Relaxed surfaces of Sc7C5 (C2/m)

Miller indices refer to the conventional cell with roughly a = 10.9 Å, b = 3.3 Å, c = 9.8 Å, beta = 106.1°. A slab's termination, or an adsorbate's site, needn't be the most stable one. Unless it was free, the lattice is the bulk crystal's, which may come from another functional.

A (101) slab (20 C and 28 Sc atoms, net moment 0.6 μB), relaxed in r2SCAN+rVV10:
48
Lattice="3.3085 0 0 0 16.5375 0 0 0 26.718" pbc="T T F"
Sc 0.161 2.633 7.623
Sc 1.804 5.794 7.569
Sc 0.141 8.884 7.909
C 1.813 3.708 8.455
Sc 1.812 12.076 8.505
C 0.148 6.707 8.664
C 1.794 9.773 8.977
C 0.159 13.355 9.028
Sc 1.846 15.198 9.239
C 0.17 0.36 9.33
Sc 1.826 1.718 9.898
Sc 0.15 4.781 9.943
Sc 1.793 7.609 10.253
Sc 0.129 10.345 10.668
Sc 0.203 13.333 11.211
C 1.809 5.016 11.654
C 0.135 8.274 11.687
C 1.842 14.828 11.654
Sc 0.18 16.455 11.711
C 1.785 11.36 11.963
C 1.83 1.553 12.082
Sc 0.18 3.101 12.352
Sc 0.154 6.232 12.683
Sc 1.775 9.243 13.014
Sc 0.121 11.755 13.664
Sc 1.811 14.772 13.961
Sc 1.833 1.357 14.248
C 0.174 2.908 14.525
C 0.134 9.615 14.757
Sc 1.83 4.538 14.896
C 0.181 6.151 15.001
C 1.79 12.734 14.99
C 0.156 15.994 14.993
Sc 1.848 7.656 15.445
Sc 1.785 10.674 16.011
Sc 0.14 13.422 16.401
Sc 0.169 2.725 16.696
Sc 1.805 16.244 16.698
C 1.821 4.05 17.338
Sc 0.186 5.762 17.401
C 1.812 7.605 17.628
C 0.141 11.232 17.721
C 1.802 14.327 17.983
Sc 0.157 8.906 18.072
C 0.159 0.792 18.184
Sc 1.796 12.17 18.755
Sc 1.815 1.925 18.963
Sc 0.15 15.245 19.073

A (111) slab (20 C and 28 Sc atoms, net moment 2.9 μB), relaxed in r2SCAN+rVV10 with the first 18 atoms held:
48
Lattice="5.6926 0 0 -1.6429 10.1861 0 0 0 26.2812" pbc="T T F"
Sc 1.994 2.947 11.226
C 1.214 9.15 11.707
C 0.231 1.298 11.826
C 0.934 5.199 11.825
C 4.001 7.533 11.944
Sc 4.864 3.55 12.426
Sc 3.979 0.659 12.792
Sc -0.675 9.236 12.997
C 2.948 2.634 13.284
Sc 2.127 7.727 13.284
Sc -0.764 6.218 13.572
Sc 1.917 4.609 13.777
Sc 1.032 1.718 14.143
C 0.253 7.92 14.624
C 4.963 0.069 14.743
C -0.027 3.969 14.743
C 3.04 6.304 14.861
Sc 3.903 2.32 15.343
Sc -0.031 0.252 7.705
Sc 1.106 8.655 7.867
Sc 3.731 6.779 8.091
Sc 2.957 2.662 8.208
C 3.701 0.423 8.585
C 0.998 2.378 8.937
C -0.851 8.794 8.861
C 3.87 4.826 9.039
C 1.93 7.164 9.194
Sc 0.337 4.549 9.32
Sc 4.884 1.792 10.031
C 3.936 3.797 10.087
Sc 1.874 0.267 10.156
Sc 2.987 8.817 10.331
Sc 0.179 7.377 10.662
Sc 2.926 5.82 10.823
Sc 4.057 8.043 15.915
Sc 1.326 9.642 15.869
Sc 1.251 6.567 16.227
C 1.979 1.547 16.343
Sc 4.098 5.007 16.368
Sc 0.879 3.492 16.729
Sc 0.098 0.59 17.088
C 4.839 2.425 17.333
C 2.194 8.243 17.432
C -0.662 6.702 17.55
C 2.477 4.657 17.745
Sc 3.023 2.538 18.232
Sc 0.355 8.308 18.532
Sc 3.175 6.556 18.615

A (31-1) slab (25 C and 35 Sc atoms, net moment 4.6 μB), relaxed in r2SCAN+rVV10:
60
Lattice="7.3687 0 0 3.1285 9.4062 0 0 0 26.3723" pbc="T T F"
Sc 6.82 6.501 7.354
C 4.646 6.519 7.95
Sc 2.374 5.056 8.116
Sc 9.675 7.927 8.065
C 7.474 8.437 8.186
C 7.522 4.556 8.319
Sc 5.227 8.916 8.34
C 7.344 0.509 8.524
Sc 5.262 4.284 8.584
Sc 5.042 1.087 8.716
Sc 0.995 2.544 8.914
C 3.303 3.012 8.865
C 2.182 6.4 10.094
Sc 4.44 6.68 10.105
Sc 7.473 8.074 10.406
Sc 7.535 5.135 10.477
C 5.297 8.736 10.551
Sc 7.369 0.123 10.751
C 5.312 4.69 10.766
C 5.141 0.698 10.924
Sc 3.047 4.154 10.988
Sc 2.938 1.3 11.165
C 8.311 2.85 11.258
Sc 6.05 2.732 11.566
Sc 9.596 6.829 12.338
C 7.327 6.651 12.553
Sc 5.272 8.251 12.799
Sc 5.247 5.359 12.926
C 3.081 8.887 12.977
Sc 5.14 0.159 13.186
C 3.02 4.862 13.186
C 2.959 0.838 13.395
Sc 8.163 4.366 13.446
Sc 0.769 1.473 13.573
C 6.083 3.074 13.819
Sc 3.814 2.895 14.035
Sc 7.36 6.993 14.806
C 5.098 6.875 15.115
Sc 3.103 8.425 15.207
Sc 2.994 5.57 15.384
C 8.268 9.027 15.448
Sc 2.912 0.195 15.621
C 8.098 5.034 15.606
C 0.744 0.989 15.821
Sc 5.875 4.59 15.895
Sc 5.937 1.651 15.966
Sc 1.601 3.045 16.267
C 3.859 3.325 16.278
C 2.737 6.713 17.507
Sc 5.046 7.181 17.458
Sc 8.368 8.638 17.656
Sc 8.147 5.441 17.788
C 6.066 9.216 17.848
Sc 0.814 0.808 18.033
C 5.888 5.168 18.053
C 5.936 1.287 18.186
Sc 3.734 1.798 18.307
Sc 3.667 4.669 18.256
C 1.395 3.206 18.423
Sc 6.589 3.224 19.018

A (11-1) slab (20 C and 28 Sc atoms, net moment 3.5 μB), relaxed in r2SCAN+rVV10 with the first 18 atoms held:
48
Lattice="5.6926 0 0 2.1268 9.682 0 0 0 26.5814" pbc="T T F"
Sc 1.917 7.49 10.959
C 5.924 3.673 11.397
Sc 4.731 0.776 11.756
C 2.948 5.617 11.756
C 5.665 7.562 12.115
Sc 3.979 3.745 12.553
C 2.857 1.738 12.709
Sc 3.967 9.427 12.895
Sc 6.725 5.404 12.993
Sc 3.903 6.608 13.588
Sc 0.968 2.584 13.687
C 5.644 0.591 13.872
Sc 6.648 8.267 14.028
C 4.963 4.45 14.466
Sc 3.77 1.553 14.825
C 1.987 6.394 14.825
C 4.704 8.338 15.184
Sc 3.018 4.521 15.622
Sc 5.297 6.594 7.566
Sc 2.61 0.991 7.708
Sc 2.608 6.796 7.768
C 3.988 8.503 7.897
C 1.01 2.071 8.615
C 3.897 5.205 8.619
Sc 0.048 0.103 8.808
C 6.649 6.725 9.18
Sc 4.882 3.038 9.292
C 3.803 0.968 9.563
Sc 1.999 4.678 9.808
Sc 4.915 8.664 9.921
Sc 4.857 5.8 10.573
Sc 1.86 1.857 10.658
C 3.013 9.449 10.883
C 1.922 2.563 15.698
Sc 0.948 0.473 15.923
Sc 5.771 6.211 16.008
Sc 5.712 3.348 16.66
Sc 2.936 7.334 16.774
C 4.698 1.362 17.018
Sc 5.745 8.974 17.289
C 3.978 5.287 17.401
Sc 2.76 2.227 17.774
C 1.798 0.258 17.966
C 6.731 6.806 17.963
C 0.948 3.509 18.684
Sc 2.327 5.215 18.813
Sc 5.891 1.339 18.873
Sc 5.331 5.418 19.015

A (112) slab (25 C and 35 Sc atoms, net moment 2.3 μB), relaxed in r2SCAN+rVV10 with the first 21 atoms held:
60
Lattice="5.6926 0 0 -0.6814 11.7826 0 0 0 27.4242" pbc="T T F"
Sc 0.21 3.143 11.528
C 2.857 7.781 11.715
Sc 1.095 6.034 11.889
C 0.231 10.013 12.409
C 4.871 4.934 12.494
C 3.137 11.638 12.579
Sc 2.955 3.835 13.099
C 1.193 2.088 13.272
Sc 3.84 6.726 13.46
Sc 1.159 8.336 13.66
Sc 4.05 9.869 13.755
Sc 1.248 11.402 13.85
Sc 4.941 1.229 14.049
C 1.895 5.867 14.237
Sc 0.133 4.121 14.411
C 4.963 8.1 14.93
C 3.91 3.021 15.016
C 2.175 9.725 15.101
Sc 1.994 1.921 15.621
C 0.231 0.175 15.794
Sc 2.879 4.812 15.982
Sc 5.004 6.209 7.756
C -0.076 3.939 8.046
Sc -0.087 10.118 8.486
Sc 0.602 1.839 8.561
C 3.172 5.998 8.586
Sc 3.593 0.101 8.666
Sc 3.723 3.405 8.753
C 0.22 8.033 9.025
Sc 1.38 5.003 9.148
Sc 2.421 7.908 9.294
C 3.787 10.149 9.631
C 1.69 0.067 9.7
C 4.589 1.696 9.942
C 0.304 6.858 9.878
Sc 3.977 5.705 10.636
C 2.212 3.999 10.909
Sc 4.855 8.627 10.941
Sc 2.061 10.18 11.145
Sc 4.851 11.672 11.1
Sc 2.777 1.474 11.259
Sc 0.303 6.478 16.197
Sc 0.311 9.574 16.345
Sc 3.221 8.063 16.368
C 0.873 3.978 16.626
Sc 3.228 11.153 16.637
Sc 4.809 2.25 16.885
C 4.187 6.281 17.535
C 2.88 1.149 17.665
C 1.373 7.827 17.771
C 4.209 9.618 17.922
Sc 0.909 0.067 18.182
Sc 1.763 2.954 18.37
Sc 5.133 4.605 18.664
Sc 5.167 7.847 18.821
C 0.025 1.853 18.892
Sc 2.506 6.061 18.92
Sc 2.42 9.303 19.044
C 3.278 3.996 19.408
Sc 3.858 1.764 19.693

A (110) slab (20 C and 28 Sc atoms, net moment 3.2 μB), relaxed in r2SCAN+rVV10 with the first 19 atoms held:
48
Lattice="5.6926 0 0 -2.6043 9.4195 0 0 0 27.3913" pbc="T T F"
Sc 2.879 6.607 11.434
C 3.91 4.577 11.578
Sc 4.941 2.546 11.721
C -1.692 8.555 11.941
Sc 1.929 1.08 12.414
C 0.934 6.298 12.551
Sc 1.994 3.972 12.678
Sc 2.127 9.154 13.155
Sc -0.828 4.916 13.632
C 0.231 2.59 13.759
Sc -0.764 7.808 13.895
C 2.857 0.333 14.369
Sc 1.917 6.341 14.589
C 2.948 4.311 14.732
Sc 3.979 2.281 14.875
C 3.04 8.289 15.095
Sc 0.968 0.814 15.569
C -0.027 6.032 15.705
Sc 1.032 3.706 15.832
Sc 1.064 7.878 7.909
Sc -0.317 2.481 8.012
C 4.47 0.482 8.092
Sc 3.87 6.537 8.193
C -1.056 4.481 8.47
C -0.723 8.228 8.941
Sc 2.766 0.957 9.253
C 2.037 6.475 9.386
Sc 2.844 4.168 9.595
C 0.864 2.176 9.873
Sc 3.047 9.329 9.901
Sc 0.093 5.06 10.283
C 1.349 2.993 10.888
Sc 0.173 7.939 10.938
C 3.799 0.523 11.252
Sc 1.182 8.96 16.279
Sc 3.949 4.643 16.73
Sc -1.675 7.511 16.969
C 4.932 2.321 17.125
Sc 1.076 6.122 17.532
C 1.937 0.01 17.653
Sc 2.867 2.102 18.137
C 2.121 4.222 18.194
C 2.172 7.908 18.447
Sc -0.006 0.558 18.562
C -0.674 6.02 18.844
Sc 0.105 3.774 18.945
Sc 0.19 8.252 19.294
Sc 3.029 5.947 19.476

A (31-3) slab (25 C and 35 Sc atoms, net moment 0.3 μB), relaxed in r2SCAN+rVV10:
60
Lattice="7.3687 0 0 -1.328 10.8809 0 0 0 24.8202" pbc="T T F"
Sc 6.114 2.88 7.512
Sc 4.931 6.147 7.711
C 0.747 2.39 7.887
C 5.137 0.911 8.036
Sc 2.862 1.551 7.956
Sc 0.053 0.312 8.165
Sc 3.047 9.771 8.342
C 0.889 10.244 8.283
Sc 0.868 5.168 8.429
C 3.008 5.561 8.377
Sc 0.016 8.244 8.648
C 5.988 4.563 8.994
C 5.148 7.956 8.97
Sc 3.875 4.142 9.74
Sc 2.963 7.16 9.874
Sc 0.757 2.649 10.052
C 2.972 2.053 10.169
C 0.797 6.723 10.24
Sc 5.089 1.186 10.298
C -0.044 0.555 10.415
Sc 0.852 10.801 10.458
Sc 5.959 6.362 10.587
Sc 5.197 9.338 10.75
C 2.912 9.448 10.879
C 3.918 5.341 11.702
Sc 1.628 5.329 11.931
Sc 0.683 8.33 11.906
C 0.692 3.276 12.252
Sc 5.837 3.831 12.315
Sc 2.912 2.474 12.41
C 5.933 7.915 12.41
Sc -0.013 1.117 12.505
C 5.133 1.672 12.568
Sc 3.814 7.499 12.914
Sc 2.868 10.5 12.89
C 0.578 10.488 13.118
C 1.584 6.381 13.941
Sc -0.7 6.492 14.07
Sc 5.906 9.467 14.233
C 5.869 4.394 14.405
Sc 3.644 5.028 14.362
Sc 0.735 3.762 14.523
C 3.699 9.106 14.581
C 2.853 2.896 14.652
Sc 5.068 2.299 14.768
Sc 1.534 8.669 14.946
Sc 1.949 0.806 15.08
C 7.205 0.385 15.827
C -0.652 7.873 15.85
Sc 4.48 7.585 16.172
C 1.489 10.268 16.443
Sc 3.629 10.661 16.391
C 3.608 5.586 16.537
Sc 1.45 6.058 16.478
Sc 5.772 4.636 16.655
C 0.688 4.037 16.784
C 5.077 2.559 16.933
Sc 2.962 3.397 16.864
Sc -0.434 9.682 17.109
Sc 7.079 2.068 17.308

A (001) slab (10 C and 14 Sc atoms, net moment 1.4 μB), relaxed in r2SCAN+rVV10 with the first 10 atoms held:
24
Lattice="3.3085 0 0 -1.6543 5.4469 0 0 0 32.2693" pbc="T T F"
Sc 1.654 2.586 12.911
C 0 4.086 13.422
Sc 0 0.139 13.932
C 1.654 1.479 15.219
Sc 0 3.008 15.433
Sc 0 0.206 16.836
C 0 4.182 17.416
Sc 1.654 2.725 18.115
C 0 1.269 18.814
Sc 0 5.244 19.394
Sc 0 2.72 7.488
C 1.654 1.459 8.15
Sc 1.654 5.343 8.588
C 0 3.952 9.435
Sc 1.654 2.502 10.029
Sc 0 5.178 11.385
C 0 1.234 11.731
Sc 0 2.452 20.835
C 1.654 3.963 20.807
Sc 0 5.234 22.242
C 0 1.294 22.854
Sc 1.654 2.717 23.547
C 0 4.258 24.164
Sc 0 0.045 24.775

A (311) slab (25 C and 35 Sc atoms, net moment 4.8 μB), relaxed in r2SCAN+rVV10:
60
Lattice="7.3687 0 0 0.2163 10.3155 0 0 0 25.7239" pbc="T T F"
Sc 1.195 1.01 7.57
C 6.587 1.646 8.129
Sc 5.538 5.116 8.165
Sc 4.399 1.796 8.377
C 7.487 5.888 8.442
Sc 2.286 6.102 8.435
C 4.466 7.046 8.362
Sc 6.769 7.826 8.499
Sc 3.669 9.128 8.577
C 2.298 2.568 8.907
C 1.485 9.482 8.902
Sc 7.429 3.067 9.421
Sc 6.599 0.073 9.758
C 4.371 0.395 10.061
C 5.415 4.409 10.326
Sc 2.163 0.909 10.545
Sc 3.208 3.945 10.454
C 2.345 5.999 10.601
Sc 4.525 6.703 10.588
Sc 7.435 5.695 10.664
Sc 1.594 8.257 10.805
C 6.678 8.052 10.888
C 0.039 1.603 11.197
Sc 5.187 1.94 11.591
Sc 4.567 9.308 11.891
C 2.392 9.795 12.385
C 3.217 3.294 12.635
Sc 0.938 3.009 12.691
Sc 0 0 12.862
Sc 5.243 4.615 12.85
C 0.108 5.158 12.862
Sc 2.342 5.701 12.874
Sc 6.647 7.307 13.032
C 4.368 7.022 13.089
C 5.193 0.521 13.339
Sc 3.018 1.007 13.833
Sc 2.399 8.376 14.132
C 7.546 8.713 14.527
C 0.907 2.264 14.836
Sc 5.991 2.059 14.919
Sc 3.06 3.613 15.136
C 5.24 4.316 15.123
Sc 0.15 4.62 15.06
Sc 5.422 9.407 15.179
Sc 4.377 6.37 15.27
C 2.17 5.907 15.398
C 3.214 9.921 15.663
Sc 0.986 10.243 15.966
Sc 0.156 7.249 16.302
C 6.1 0.833 16.822
C 5.287 7.747 16.817
Sc 3.916 1.187 17.147
Sc 0.816 2.49 17.225
Sc 5.299 4.213 17.289
C 0.098 4.427 17.282
Sc 3.186 8.52 17.347
C 3.119 3.27 17.362
Sc 2.047 5.199 17.559
C 0.998 8.67 17.595
Sc 6.39 9.306 18.154

A (31-4) slab (30 C and 42 Sc atoms, net moment 0.4 μB), relaxed in r2SCAN+rVV10 with the first 27 atoms held:
72
Lattice="7.3687 0 0 -3.5562 12.3002 0 0 0 25.9275" pbc="T T F"
C 4.903 3.57 11.012
Sc 0.581 0.71 11.207
Sc -0.797 9.185 11.183
C 1.406 8.593 11.381
Sc 3.596 7.903 11.648
C -1.582 7.213 11.915
Sc 2.799 2.795 12.089
Sc 0.62 6.621 12.113
C 2.289 12.236 12.283
C 0.576 2.543 12.581
Sc 4.92 5.189 12.593
Sc 0.044 12.197 12.568
C 2.675 5.15 12.879
Sc -3.025 10.765 13.049
Sc 5.722 2.291 13.073
C -0.823 10.173 13.247
Sc 1.368 9.484 13.514
C 3.559 8.794 13.781
Sc 0.571 4.376 13.955
Sc -1.608 8.202 13.979
C 3.617 1.517 14.149
Sc 1.372 1.478 14.434
C 5.716 4.124 14.447
Sc 2.691 6.77 14.46
C 0.446 6.731 14.745
Sc 5.672 0.046 14.915
Sc 3.493 3.872 14.939
Sc 3.848 5.884 7.49
Sc 0.683 10.062 7.537
C 5.806 5.112 7.943
Sc 0.629 4.887 7.983
C 2.784 4.022 8.245
Sc 3.342 12.252 8.228
Sc 5.008 3.35 8.572
Sc 4.607 9.116 8.717
Sc 1.953 2.052 8.785
C 1.368 11.651 8.83
C -0.551 8.954 8.853
C -0.269 1.878 9.255
Sc 1.444 7.723 9.342
C 3.704 7.105 9.37
Sc -0.913 11.462 9.432
Sc -1.46 6.49 9.703
C 0.714 5.711 9.997
Sc 2.888 5.101 10.221
Sc 4.993 1.185 10.331
C -2.861 10.58 10.412
C 2.77 1.016 10.633
Sc -0.229 3.675 10.726
Sc 2.259 10.596 10.654
C -3.039 11.787 15.05
Sc -0.87 10.887 15.447
C 1.342 10.333 15.633
C 1.406 3.236 15.79
Sc -1.532 6.038 15.812
Sc 3.546 9.72 15.836
Sc -0.85 3.05 16.383
Sc 0.641 8.216 16.396
C 3.545 5.995 16.543
C -1.62 8.705 16.482
Sc 3.543 1.526 16.725
C 2.53 7.036 16.76
C 5.698 0.991 16.899
Sc 1.312 5.152 16.985
Sc 0.448 0.138 17.221
C -0.844 4.934 17.481
C -0.818 11.955 17.484
Sc 1.484 11.298 17.673
Sc 4.088 7.896 17.893
C 3.629 10.371 18.005
Sc 4.62 4.828 18.229
Sc -1.64 10.15 18.3
